Relaxed structures from a DFT study of the reaction B(C2H5)3(g) + H* → B(C2H5)2* + C2H6(g) (exchange with a surface group; the molecule's C atom bonds to the surface group's H atom, and the rest of the molecule stays on the surface) at a surface N adatom on H-covered GaN(0001)-2×2 with N adatoms

They can include metastable forms and reference structures, such as a clean host or a free molecule. Learned potentials proposed many of the starting structures, and made any amorphous part.

A slab (3 B, 9 F, 48 Ga, 15 H and 51 N atoms), relaxed in r2SCAN+rVV10 with the first 45 atoms held:
126
Lattice="11.0051 0 0 -5.5026 9.5307 0 0 0 30" pbc="T T F"
F 3.091 1.156 6
F 8.459 2.099 6
F -0.544 3.099 6
F -2.412 4.332 6
F 2.956 5.276 6
F 4.958 6.276 6
F 3.091 7.509 6
F -2.546 8.453 6
F -0.544 9.453 6
B 3.668 0 6.457
B -1.834 3.177 6.457
B 3.668 6.354 6.457
H 9.171 0 6.987
H 0.917 1.588 6.987
H 6.42 1.588 6.987
H 3.668 3.177 6.987
H 0.917 4.765 6.987
H 6.42 4.765 6.987
H -1.834 6.354 6.987
H -4.585 7.942 6.987
H 0.917 7.942 6.987
N 3.668 0 7.997
N 9.171 0 7.997
N 0.917 1.588 7.997
N 6.42 1.588 7.997
N -1.834 3.177 7.997
N 3.668 3.177 7.997
N 0.917 4.765 7.997
N 6.42 4.765 7.997
N -1.834 6.354 7.997
N 3.668 6.354 7.997
N -4.585 7.942 7.997
N 0.917 7.942 7.997
Ga 1.834 0 8.635
Ga 7.337 0 8.635
Ga -0.917 1.588 8.635
Ga 4.586 1.588 8.635
Ga 1.834 3.177 8.635
Ga 7.337 3.177 8.635
Ga -0.917 4.765 8.635
Ga 4.585 4.765 8.635
Ga -3.668 6.354 8.635
Ga 1.834 6.354 8.635
Ga -0.917 7.942 8.635
Ga 4.585 7.942 8.635
N 7.341 0.008 10.572
N 4.588 1.594 10.572
N 10.082 1.583 10.58
N 1.839 3.185 10.572
N 7.335 3.168 10.58
N -0.914 4.771 10.572
N 4.579 4.759 10.58
N 1.832 6.345 10.58
N -3.664 6.362 10.572
N -0.924 7.936 10.58
N 4.589 7.948 10.572
N -3.67 9.522 10.58
Ga 3.674 0.011 11.224
Ga 0.916 1.587 11.197
Ga 6.406 1.589 11.241
Ga -1.828 3.188 11.224
Ga 3.676 3.166 11.241
Ga 0.903 4.766 11.241
Ga 6.419 4.764 11.197
Ga -1.827 6.343 11.241
Ga 3.674 6.364 11.224
Ga 0.916 7.941 11.197
Ga 6.406 7.943 11.241
Ga 3.676 9.52 11.241
N 0.918 1.59 13.109
N 6.421 4.767 13.109
N 0.918 7.944 13.109
N 3.681 0.023 13.183
N 6.395 1.588 13.192
N -1.821 3.2 13.183
N 3.68 3.155 13.192
N 0.892 4.765 13.192
N -1.822 6.332 13.192
N 3.682 6.377 13.183
N 6.395 7.942 13.192
N 3.68 9.509 13.192
Ga 1.826 0.018 13.776
Ga -0.898 1.591 13.776
Ga 1.824 3.161 13.782
Ga 7.329 3.195 13.776
Ga 4.604 4.768 13.776
Ga 7.327 6.337 13.782
Ga 1.826 6.371 13.776
Ga -0.898 7.945 13.776
Ga 1.825 9.514 13.782
Ga 4.585 1.588 13.931
Ga -0.918 4.764 13.933
Ga 4.585 7.941 13.932
N 1.813 0.039 15.678
N -0.873 1.59 15.677
N 1.812 3.14 15.682
N 7.316 3.216 15.678
N 4.629 4.767 15.678
N 7.315 6.316 15.682
N 1.813 6.393 15.678
N -0.873 7.944 15.678
N 1.812 9.494 15.682
N 4.586 1.59 16.12
N -0.917 4.767 16.118
N 4.586 7.943 16.118
Ga 9.089 0.146 16.448
Ga 0.917 1.588 16.417
Ga 6.586 1.59 16.449
Ga 9.088 3.034 16.448
Ga 3.586 3.322 16.449
Ga 1.084 4.767 16.449
Ga 6.419 4.765 16.417
Ga 3.586 6.211 16.449
Ga -1.916 6.5 16.448
Ga -4.419 7.944 16.448
Ga 0.917 7.942 16.417
Ga -1.917 9.388 16.449
N 8.256 1.591 17.663
N 2.752 4.768 17.663
N -2.75 7.945 17.663
H 0.915 1.585 17.992
H 6.417 4.762 17.993
H 0.915 7.939 17.993
H 8.256 1.592 18.679
H 2.753 4.769 18.679
H -2.75 7.946 18.679

A molecule (1 B, 6 C and 15 H atoms), relaxed in r2SCAN+rVV10:
22
pbc="F F F"
B 0.038 -0.093 -0.216
C -0.145 -0.451 -1.735
C -0.096 0.876 -2.522
H -0.219 0.709 -3.593
H -0.886 1.559 -2.201
H 0.859 1.389 -2.379
H 0.638 -1.115 -2.115
H -1.109 -0.932 -1.929
C 1.467 -0.208 0.426
C 1.715 0.442 1.785
H 2.726 0.253 2.153
H 1.583 1.524 1.734
H 1.018 0.07 2.539
H 1.651 -1.293 0.49
H 2.217 0.123 -0.305
C -1.219 0.312 0.632
C -1.707 -0.981 1.323
H -2.6 -0.797 1.923
H -1.957 -1.753 0.592
H -0.943 -1.393 1.986
H -1 1.058 1.402
H -2.031 0.704 0.012

A slab (4 B, 6 C, 9 F, 48 Ga, 30 H and 51 N atoms), relaxed in r2SCAN+rVV10 with the first 45 atoms held:
148
Lattice="11.0051 0 0 -5.5026 9.5307 0 0 0 30" pbc="T T F"
F 3.091 1.156 6
F 8.459 2.099 6
F -0.544 3.099 6
F -2.412 4.332 6
F 2.956 5.276 6
F 4.958 6.276 6
F 3.091 7.509 6
F -2.546 8.453 6
F -0.544 9.453 6
B 3.668 0 6.457
B -1.834 3.177 6.457
B 3.668 6.354 6.457
H 9.171 0 6.987
H 0.917 1.588 6.987
H 6.42 1.588 6.987
H 3.668 3.177 6.987
H 0.917 4.765 6.987
H 6.42 4.765 6.987
H -1.834 6.354 6.987
H -4.585 7.942 6.987
H 0.917 7.942 6.987
N 3.668 0 7.997
N 9.171 0 7.997
N 0.917 1.588 7.997
N 6.42 1.588 7.997
N -1.834 3.177 7.997
N 3.668 3.177 7.997
N 0.917 4.765 7.997
N 6.42 4.765 7.997
N -1.834 6.354 7.997
N 3.668 6.354 7.997
N -4.585 7.942 7.997
N 0.917 7.942 7.997
Ga 1.834 0 8.635
Ga 7.337 0 8.635
Ga -0.917 1.588 8.635
Ga 4.586 1.588 8.635
Ga 1.834 3.177 8.635
Ga 7.337 3.177 8.635
Ga -0.917 4.765 8.635
Ga 4.585 4.765 8.635
Ga -3.668 6.354 8.635
Ga 1.834 6.354 8.635
Ga -0.917 7.942 8.635
Ga 4.585 7.942 8.635
N 7.334 0.003 10.572
N 4.588 1.598 10.571
N 10.078 1.586 10.572
N 1.841 3.19 10.575
N 7.328 3.173 10.583
N -0.91 4.773 10.571
N 4.575 4.765 10.585
N 1.839 6.345 10.584
N -3.664 6.353 10.572
N -0.917 7.933 10.583
N 4.585 7.942 10.576
N -3.665 9.521 10.572
Ga 3.682 0.01 11.217
Ga 0.916 1.586 11.178
Ga 6.404 1.589 11.24
Ga -1.832 3.194 11.217
Ga 3.682 3.17 11.247
Ga 0.904 4.774 11.247
Ga 6.407 4.764 11.213
Ga -1.826 6.341 11.24
Ga 0.922 7.93 11.213
Ga 6.411 7.941 11.224
Ga 3.672 9.523 11.223
Ga 3.672 6.36 11.25
N 0.913 1.582 13.08
N 6.394 4.766 13.134
N 0.931 7.919 13.135
N 3.696 0.02 13.171
N 6.394 1.583 13.187
N -1.83 3.211 13.17
N 3.689 3.159 13.202
N 0.892 4.775 13.202
N -1.825 6.328 13.189
N 3.682 6.377 13.234
N 6.41 7.943 13.165
N 3.674 9.522 13.164
Ga 1.84 0.019 13.745
Ga -0.904 1.602 13.743
Ga 1.819 3.152 13.747
Ga 7.323 3.191 13.772
Ga 4.589 4.757 13.847
Ga 7.325 6.337 13.773
Ga 1.826 6.352 13.849
Ga -0.898 7.937 13.774
Ga 1.826 9.512 13.772
Ga 4.586 1.583 13.941
Ga -0.922 4.763 13.943
Ga 4.609 7.983 13.888
N 1.843 0.037 15.641
N -0.892 1.614 15.637
N 1.792 3.107 15.614
N 7.294 3.213 15.672
N 7.306 6.315 15.67
N -0.865 7.923 15.673
N 1.815 9.484 15.668
N 4.571 4.769 15.81
N 1.847 6.343 15.814
N 4.643 8.043 15.998
N 4.588 1.577 16.094
N -0.924 4.761 16.098
Ga 3.695 6.4 16.334
Ga 9.087 0.184 16.416
Ga 0.9 1.564 16.353
Ga 6.58 1.583 16.448
Ga 9.076 3.046 16.437
Ga 6.434 4.764 16.443
Ga -4.384 7.963 16.418
Ga 0.908 7.954 16.442
Ga -1.9 9.383 16.441
Ga 3.52 3.254 16.5
Ga 1.069 4.675 16.511
Ga -1.919 6.49 16.452
N 8.259 1.596 17.646
N -2.747 7.951 17.648
H 0.857 1.508 17.93
N 2.361 4.054 17.967
H 6.581 4.808 18.001
H 0.874 8.104 17.998
H 4.408 5.893 18.136
H 2.739 6.709 18.228
H 1.878 3.219 18.309
H 8.266 1.589 18.662
H -2.754 7.957 18.664
C 3.55 6.196 18.784
H 0.08 5.342 18.99
H 4.952 3.761 19.114
H 3.325 1.823 19.266
B 2.929 4.744 19.281
H 4.526 8.09 19.347
H 0.773 6.778 19.731
C 4.126 3.779 19.844
C 4.107 7.185 19.801
C 0.514 5.735 19.924
C 3.73 2.333 20.151
C 1.725 4.917 20.368
H 4.894 6.716 20.395
H 4.576 1.73 20.496
H 3.315 7.497 20.485
H 1.377 3.917 20.663
H -0.297 5.732 20.659
H 4.567 4.217 20.75
H 2.959 2.278 20.923
H 2.126 5.357 21.291

A slab (4 B, 6 C, 9 F, 48 Ga, 30 H and 51 N atoms), relaxed in r2SCAN+rVV10 with the first 45 atoms held:
148
Lattice="11.0051 0 0 -5.5026 9.5307 0 0 0 30" pbc="T T F"
F 3.091 1.156 6
F 8.459 2.099 6
F -0.544 3.099 6
F -2.412 4.332 6
F 2.956 5.276 6
F 4.958 6.276 6
F 3.091 7.509 6
F -2.546 8.453 6
F -0.544 9.453 6
B 3.668 0 6.457
B -1.834 3.177 6.457
B 3.668 6.354 6.457
H 9.171 0 6.987
H 0.917 1.588 6.987
H 6.42 1.588 6.987
H 3.668 3.177 6.987
H 0.917 4.765 6.987
H 6.42 4.765 6.987
H -1.834 6.354 6.987
H -4.585 7.942 6.987
H 0.917 7.942 6.987
N 3.668 0 7.997
N 9.171 0 7.997
N 0.917 1.588 7.997
N 6.42 1.588 7.997
N -1.834 3.177 7.997
N 3.668 3.177 7.997
N 0.917 4.765 7.997
N 6.42 4.765 7.997
N -1.834 6.354 7.997
N 3.668 6.354 7.997
N -4.585 7.942 7.997
N 0.917 7.942 7.997
Ga 1.834 0 8.635
Ga 7.337 0 8.635
Ga -0.917 1.588 8.635
Ga 4.586 1.588 8.635
Ga 1.834 3.177 8.635
Ga 7.337 3.177 8.635
Ga -0.917 4.765 8.635
Ga 4.585 4.765 8.635
Ga -3.668 6.354 8.635
Ga 1.834 6.354 8.635
Ga -0.917 7.942 8.635
Ga 4.585 7.942 8.635
N 7.334 0.003 10.572
N 4.589 1.598 10.571
N 10.078 1.587 10.572
N 1.841 3.189 10.575
N 7.329 3.172 10.583
N -0.911 4.773 10.571
N 4.576 4.765 10.584
N 1.838 6.345 10.584
N -3.664 6.353 10.572
N -0.917 7.932 10.583
N 4.586 7.943 10.576
N -3.665 9.521 10.572
Ga 3.682 0.01 11.217
Ga 0.916 1.585 11.178
Ga 6.405 1.588 11.241
Ga -1.832 3.194 11.218
Ga 3.682 3.17 11.246
Ga 0.904 4.774 11.246
Ga 6.408 4.763 11.212
Ga -1.827 6.341 11.241
Ga 3.672 6.361 11.248
Ga 0.921 7.931 11.213
Ga 6.412 7.941 11.225
Ga 3.671 9.524 11.224
N 0.913 1.582 13.081
N 6.395 4.765 13.133
N 0.929 7.92 13.134
N 3.696 0.021 13.171
N 6.395 1.582 13.19
N -1.829 3.211 13.172
N 3.688 3.159 13.199
N 0.892 4.774 13.201
N -1.827 6.328 13.192
N 3.682 6.379 13.229
N 6.413 7.941 13.166
N 3.672 9.524 13.166
Ga 1.84 0.019 13.746
Ga -0.903 1.603 13.746
Ga 1.82 3.152 13.748
Ga 7.324 3.19 13.774
Ga 4.589 4.758 13.839
Ga 7.324 6.334 13.78
Ga 1.826 6.353 13.843
Ga -0.899 7.938 13.774
Ga 1.825 9.51 13.778
Ga 4.587 1.584 13.941
Ga -0.921 4.764 13.942
Ga 4.611 7.985 13.885
N 1.844 0.038 15.641
N -0.889 1.615 15.641
N 1.794 3.108 15.616
N 7.297 3.211 15.673
N 7.302 6.307 15.682
N -0.868 7.925 15.673
N 1.813 9.478 15.678
N 4.569 4.772 15.795
N 1.847 6.344 15.802
N 4.646 8.047 15.987
N 4.588 1.581 16.095
N -0.923 4.763 16.104
Ga 3.697 6.404 16.32
Ga 9.09 0.183 16.416
Ga 0.904 1.565 16.358
Ga 9.079 3.047 16.442
Ga 6.423 4.753 16.445
Ga 0.903 7.944 16.447
Ga -4.386 7.963 16.417
Ga -1.901 9.386 16.442
Ga 6.582 1.581 16.45
Ga 3.522 3.265 16.496
Ga 1.07 4.68 16.507
Ga -1.92 6.49 16.453
N 8.261 1.595 17.649
N -2.748 7.953 17.649
H 0.874 1.513 17.935
N 2.375 4.092 17.961
H 6.509 4.75 18.012
H 0.853 8.042 18.01
H 4.424 5.861 18.121
H 2.821 6.819 18.158
H 1.904 3.258 18.321
H 8.271 1.588 18.665
C 3.581 6.252 18.737
H -2.759 7.962 18.665
H 3.849 2.06 19.066
B 2.812 4.888 19.267
H 4.707 8.071 19.267
H 0.826 5.932 19.398
C 4.198 7.221 19.738
H 0.305 3.459 19.792
H 4.895 4.183 19.828
C 3.674 2.449 20.079
C 3.862 3.969 20.141
C 1.451 5.308 20.062
H 2.662 2.141 20.357
H 4.929 6.701 20.36
H 3.425 7.624 20.394
C 0.597 4.153 20.591
H 4.368 1.915 20.734
H 1.702 5.963 20.908
H -0.329 4.496 21.061
H 3.816 4.279 21.193
H 1.14 3.568 21.336

A slab (4 B, 6 C, 9 F, 48 Ga, 30 H and 51 N atoms), relaxed in r2SCAN+rVV10 with the first 45 atoms held:
148
Lattice="11.0051 0 0 -5.5026 9.5307 0 0 0 30" pbc="T T F"
F 3.091 1.156 6
F 8.459 2.099 6
F -0.544 3.099 6
F -2.412 4.332 6
F 2.956 5.276 6
F 4.958 6.276 6
F 3.091 7.509 6
F -2.546 8.453 6
F -0.544 9.453 6
B 3.668 0 6.457
B -1.834 3.177 6.457
B 3.668 6.354 6.457
H 9.171 0 6.987
H 0.917 1.588 6.987
H 6.42 1.588 6.987
H 3.668 3.177 6.987
H 0.917 4.765 6.987
H 6.42 4.765 6.987
H -1.834 6.354 6.987
H -4.585 7.942 6.987
H 0.917 7.942 6.987
N 3.668 0 7.997
N 9.171 0 7.997
N 0.917 1.588 7.997
N 6.42 1.588 7.997
N -1.834 3.177 7.997
N 3.668 3.177 7.997
N 0.917 4.765 7.997
N 6.42 4.765 7.997
N -1.834 6.354 7.997
N 3.668 6.354 7.997
N -4.585 7.942 7.997
N 0.917 7.942 7.997
Ga 1.834 0 8.635
Ga 7.337 0 8.635
Ga -0.917 1.588 8.635
Ga 4.586 1.588 8.635
Ga 1.834 3.177 8.635
Ga 7.337 3.177 8.635
Ga -0.917 4.765 8.635
Ga 4.585 4.765 8.635
Ga -3.668 6.354 8.635
Ga 1.834 6.354 8.635
Ga -0.917 7.942 8.635
Ga 4.585 7.942 8.635
N 7.334 0.003 10.572
N 4.588 1.598 10.571
N 10.078 1.587 10.572
N 1.841 3.189 10.575
N 7.329 3.172 10.583
N -0.911 4.773 10.571
N 4.576 4.764 10.584
N 1.838 6.345 10.584
N -3.664 6.353 10.572
N -0.918 7.933 10.583
N 4.586 7.944 10.576
N -3.665 9.521 10.572
Ga 3.682 0.011 11.218
Ga 0.916 1.586 11.179
Ga 6.404 1.588 11.242
Ga -1.832 3.194 11.218
Ga 3.681 3.17 11.247
Ga 0.904 4.772 11.245
Ga 6.408 4.763 11.212
Ga -1.827 6.341 11.241
Ga 3.673 6.361 11.247
Ga 0.921 7.931 11.212
Ga 6.412 7.941 11.224
Ga 3.671 9.524 11.224
N 0.914 1.583 13.083
N 6.395 4.765 13.134
N 0.929 7.921 13.132
N 3.696 0.021 13.172
N 6.394 1.581 13.191
N -1.829 3.211 13.172
N 3.688 3.159 13.202
N 0.891 4.772 13.199
N -1.827 6.329 13.191
N 3.684 6.378 13.228
N 6.412 7.942 13.165
N 3.671 9.525 13.166
Ga 1.84 0.019 13.746
Ga -0.903 1.603 13.747
Ga 1.82 3.153 13.753
Ga 7.324 3.19 13.773
Ga 4.589 4.757 13.842
Ga 7.324 6.335 13.778
Ga 1.826 6.352 13.836
Ga -0.898 7.938 13.774
Ga 1.824 9.51 13.78
Ga 4.586 1.584 13.943
Ga -0.921 4.764 13.942
Ga 4.61 7.986 13.883
N 1.843 0.039 15.641
N -0.889 1.615 15.642
N 1.794 3.111 15.623
N 7.297 3.21 15.672
N 7.302 6.309 15.678
N -0.866 7.925 15.674
N 1.811 9.476 15.681
N 4.573 4.772 15.802
N 1.849 6.341 15.788
N 4.646 8.048 15.983
N 4.587 1.581 16.098
N -0.924 4.764 16.103
Ga 3.7 6.403 16.313
Ga 9.088 0.183 16.417
Ga 0.904 1.566 16.36
Ga 9.078 3.047 16.441
Ga 6.428 4.754 16.447
Ga 0.907 7.936 16.444
Ga -4.387 7.964 16.414
Ga -1.9 9.386 16.439
Ga 6.58 1.582 16.452
Ga 3.522 3.266 16.508
Ga 1.07 4.685 16.507
Ga -1.922 6.49 16.451
N 8.26 1.597 17.648
N -2.75 7.952 17.647
H 0.872 1.513 17.938
N 2.377 4.112 17.968
H 6.541 4.757 18.01
H 0.873 7.997 18.012
H 2.825 6.643 18.069
H 4.546 5.93 18.186
H 1.903 3.287 18.346
H 8.269 1.588 18.665
C 3.632 6.249 18.728
H -2.762 7.957 18.664
H 4.571 3.325 19.09
H 4.461 8.252 19.101
B 2.932 4.848 19.279
C 3.999 7.415 19.64
H 1.042 5.972 19.772
C 4.02 3.807 19.922
H 3.104 7.8 20.132
H 0.969 4.274 20.174
C 1.631 5.154 20.219
H 3.476 2.982 20.408
H 5.738 5.057 20.385
H 4.698 7.1 20.414
C 5.069 4.355 20.891
H 5.698 3.565 21.311
H 4.612 4.886 21.727
C 1.875 5.466 21.697
H 2.537 6.324 21.835
H 2.346 4.617 22.199
H 0.947 5.684 22.233

A slab (4 B, 4 C, 9 F, 48 Ga, 24 H and 51 N atoms), relaxed in r2SCAN+rVV10 with the first 45 atoms held:
140
Lattice="11.0051 0 0 -5.5026 9.5307 0 0 0 30" pbc="T T F"
F 3.091 1.156 6
F 8.459 2.099 6
F -0.544 3.099 6
F -2.412 4.332 6
F 2.956 5.276 6
F 4.958 6.276 6
F 3.091 7.509 6
F -2.546 8.453 6
F -0.544 9.453 6
B 3.668 0 6.457
B -1.834 3.177 6.457
B 3.668 6.354 6.457
H 9.171 0 6.987
H 0.917 1.588 6.987
H 6.42 1.588 6.987
H 3.668 3.177 6.987
H 0.917 4.765 6.987
H 6.42 4.765 6.987
H -1.834 6.354 6.987
H -4.585 7.942 6.987
H 0.917 7.942 6.987
N 3.668 0 7.997
N 9.171 0 7.997
N 0.917 1.588 7.997
N 6.42 1.588 7.997
N -1.834 3.177 7.997
N 3.668 3.177 7.997
N 0.917 4.765 7.997
N 6.42 4.765 7.997
N -1.834 6.354 7.997
N 3.668 6.354 7.997
N -4.585 7.942 7.997
N 0.917 7.942 7.997
Ga 1.834 0 8.635
Ga 7.337 0 8.635
Ga -0.917 1.588 8.635
Ga 4.586 1.588 8.635
Ga 1.834 3.177 8.635
Ga 7.337 3.177 8.635
Ga -0.917 4.765 8.635
Ga 4.585 4.765 8.635
Ga -3.668 6.354 8.635
Ga 1.834 6.354 8.635
Ga -0.917 7.942 8.635
Ga 4.585 7.942 8.635
N 7.341 0.007 10.571
N 4.588 1.595 10.571
N 10.082 1.583 10.58
N 1.839 3.186 10.573
N 7.335 3.169 10.579
N -0.912 4.77 10.573
N 4.578 4.76 10.581
N 1.833 6.344 10.581
N -3.664 6.361 10.571
N -0.923 7.936 10.58
N 4.588 7.946 10.573
N -3.672 9.522 10.579
Ga 3.674 0.012 11.222
Ga 0.917 1.588 11.198
Ga 6.406 1.59 11.239
Ga -1.828 3.187 11.223
Ga 3.676 3.166 11.243
Ga 0.905 4.767 11.245
Ga 6.418 4.764 11.198
Ga -1.827 6.342 11.238
Ga 3.674 6.364 11.228
Ga 0.917 7.94 11.196
Ga 6.406 7.943 11.24
Ga 3.677 9.519 11.239
N 0.918 1.593 13.11
N 6.419 4.767 13.11
N 0.918 7.943 13.109
N 3.68 0.023 13.177
N 6.396 1.589 13.187
N -1.821 3.2 13.183
N 3.68 3.154 13.194
N 0.895 4.767 13.201
N -1.824 6.329 13.188
N 3.679 6.377 13.191
N 6.396 7.942 13.191
N 3.683 9.509 13.188
Ga 1.827 0.018 13.774
Ga -0.899 1.591 13.775
Ga 1.828 3.159 13.787
Ga 7.328 3.194 13.775
Ga 4.603 4.765 13.78
Ga 7.326 6.337 13.781
Ga 1.825 6.376 13.786
Ga -0.902 7.944 13.766
Ga 1.826 9.516 13.773
Ga 4.587 1.584 13.937
Ga -0.92 4.764 13.928
Ga 4.588 7.943 13.933
N 1.811 0.041 15.676
N -0.877 1.589 15.676
N 1.815 3.137 15.692
N 7.317 3.217 15.678
N 4.631 4.763 15.683
N 7.317 6.316 15.681
N 1.81 6.399 15.702
N -0.881 7.94 15.663
N 1.817 9.493 15.671
N 4.592 1.581 16.075
N -0.914 4.765 16.125
N 4.588 7.941 16.105
Ga 9.087 0.143 16.446
Ga 0.91 1.585 16.419
Ga 6.586 1.587 16.439
Ga 1.088 4.762 16.431
Ga 6.422 4.767 16.419
Ga 3.59 6.205 16.437
Ga -1.916 6.5 16.449
Ga -4.416 7.944 16.447
Ga 0.9 7.961 16.414
Ga -1.914 9.389 16.437
Ga 9.087 3.032 16.451
Ga 3.597 3.307 16.468
N 8.25 1.585 17.66
N 2.806 4.704 17.716
N -2.746 7.949 17.659
H 0.89 1.581 17.994
H 6.42 4.771 17.995
H 0.84 8.022 17.98
H 8.245 1.579 18.676
H 3.343 7.554 18.685
H -2.743 7.955 18.675
H 3.308 1.887 18.775
H 4.88 2.715 18.838
B 2.791 4.781 19.143
C 4.008 2.416 19.432
H 1.287 6.401 19.483
C 3.24 7.253 19.736
C 2.257 6.085 19.885
C 3.346 3.623 20.078
H 4.24 6.99 20.094
H 4.362 1.685 20.164
H 2.913 8.143 20.278
H 2.502 3.297 20.704
H 4.033 4.09 20.798
H 2.107 5.89 20.953

A slab (4 B, 4 C, 9 F, 48 Ga, 24 H and 51 N atoms), relaxed in r2SCAN+rVV10 with the first 45 atoms held:
140
Lattice="11.0051 0 0 -5.5026 9.5307 0 0 0 30" pbc="T T F"
F 3.091 1.156 6
F 8.459 2.099 6
F -0.544 3.099 6
F -2.412 4.332 6
F 2.956 5.276 6
F 4.958 6.276 6
F 3.091 7.509 6
F -2.546 8.453 6
F -0.544 9.453 6
B 3.668 0 6.457
B -1.834 3.177 6.457
B 3.668 6.354 6.457
H 9.171 0 6.987
H 0.917 1.588 6.987
H 6.42 1.588 6.987
H 3.668 3.177 6.987
H 0.917 4.765 6.987
H 6.42 4.765 6.987
H -1.834 6.354 6.987
H -4.585 7.942 6.987
H 0.917 7.942 6.987
N 3.668 0 7.997
N 9.171 0 7.997
N 0.917 1.588 7.997
N 6.42 1.588 7.997
N -1.834 3.177 7.997
N 3.668 3.177 7.997
N 0.917 4.765 7.997
N 6.42 4.765 7.997
N -1.834 6.354 7.997
N 3.668 6.354 7.997
N -4.585 7.942 7.997
N 0.917 7.942 7.997
Ga 1.834 0 8.635
Ga 7.337 0 8.635
Ga -0.917 1.588 8.635
Ga 4.586 1.588 8.635
Ga 1.834 3.177 8.635
Ga 7.337 3.177 8.635
Ga -0.917 4.765 8.635
Ga 4.585 4.765 8.635
Ga -3.668 6.354 8.635
Ga 1.834 6.354 8.635
Ga -0.917 7.942 8.635
Ga 4.585 7.942 8.635
N 7.34 0.007 10.571
N 4.588 1.596 10.573
N 10.082 1.583 10.579
N 1.839 3.186 10.573
N 7.334 3.168 10.58
N -0.913 4.772 10.573
N 4.578 4.759 10.581
N 1.832 6.344 10.581
N -3.664 6.36 10.571
N -0.923 7.936 10.579
N 4.588 7.947 10.571
N -3.67 9.522 10.58
Ga 3.676 0.011 11.221
Ga 0.917 1.588 11.196
Ga 6.406 1.589 11.24
Ga -1.828 3.188 11.222
Ga 3.674 3.167 11.245
Ga 0.904 4.766 11.245
Ga 6.418 4.764 11.198
Ga -1.827 6.343 11.24
Ga 3.675 6.365 11.227
Ga 0.917 7.94 11.198
Ga 6.405 7.942 11.238
Ga 3.675 9.519 11.239
N 0.919 1.591 13.108
N 6.418 4.766 13.11
N 0.919 7.942 13.11
N 3.685 0.023 13.179
N 6.395 1.587 13.191
N -1.822 3.202 13.179
N 3.677 3.156 13.201
N 0.894 4.762 13.2
N -1.823 6.333 13.191
N 3.682 6.378 13.185
N 6.395 7.94 13.186
N 3.679 9.51 13.187
Ga 1.829 0.014 13.766
Ga -0.901 1.592 13.768
Ga 1.821 3.157 13.791
Ga 7.33 3.193 13.775
Ga 4.604 4.771 13.782
Ga 7.326 6.337 13.779
Ga 1.829 6.372 13.78
Ga -0.898 7.944 13.776
Ga 1.825 9.513 13.78
Ga 4.586 1.586 13.929
Ga -0.921 4.766 13.933
Ga 4.587 7.945 13.936
N 1.821 0.034 15.662
N -0.876 1.593 15.667
N 1.808 3.132 15.706
N 7.319 3.213 15.675
N 4.63 4.771 15.687
N 7.314 6.313 15.681
N 1.816 6.395 15.684
N -0.874 7.945 15.677
N 1.811 9.493 15.681
N 4.586 1.593 16.124
N -0.915 4.769 16.106
N 4.591 7.953 16.075
Ga 9.092 0.146 16.438
Ga 0.908 1.563 16.413
Ga 9.091 3.034 16.446
Ga 3.589 3.329 16.431
Ga 1.088 4.773 16.437
Ga 6.426 4.761 16.419
Ga -1.918 6.501 16.447
Ga -4.42 7.946 16.437
Ga 0.914 7.944 16.419
Ga -1.918 9.389 16.448
Ga 6.59 1.59 16.451
Ga 3.594 6.228 16.467
N 8.262 1.589 17.66
N 2.784 4.843 17.715
N -2.757 7.947 17.658
H 0.879 1.477 17.979
H 6.432 4.741 17.994
H 0.907 7.94 17.995
H 8.271 1.588 18.676
H 0.056 3.88 18.703
H -2.762 7.947 18.674
H 4.96 6.697 18.765
H 3.45 7.633 18.84
B 2.733 4.785 19.142
C 4.154 7.031 19.428
H 2.092 2.667 19.472
C 0.378 3.928 19.751
C 1.883 3.661 19.883
H 0.108 4.92 20.126
C 3.454 5.847 20.076
H 4.611 7.705 20.158
H -0.223 3.192 20.29
H 4.167 5.284 20.695
H 2.708 6.202 20.802
H 2.137 3.621 20.948
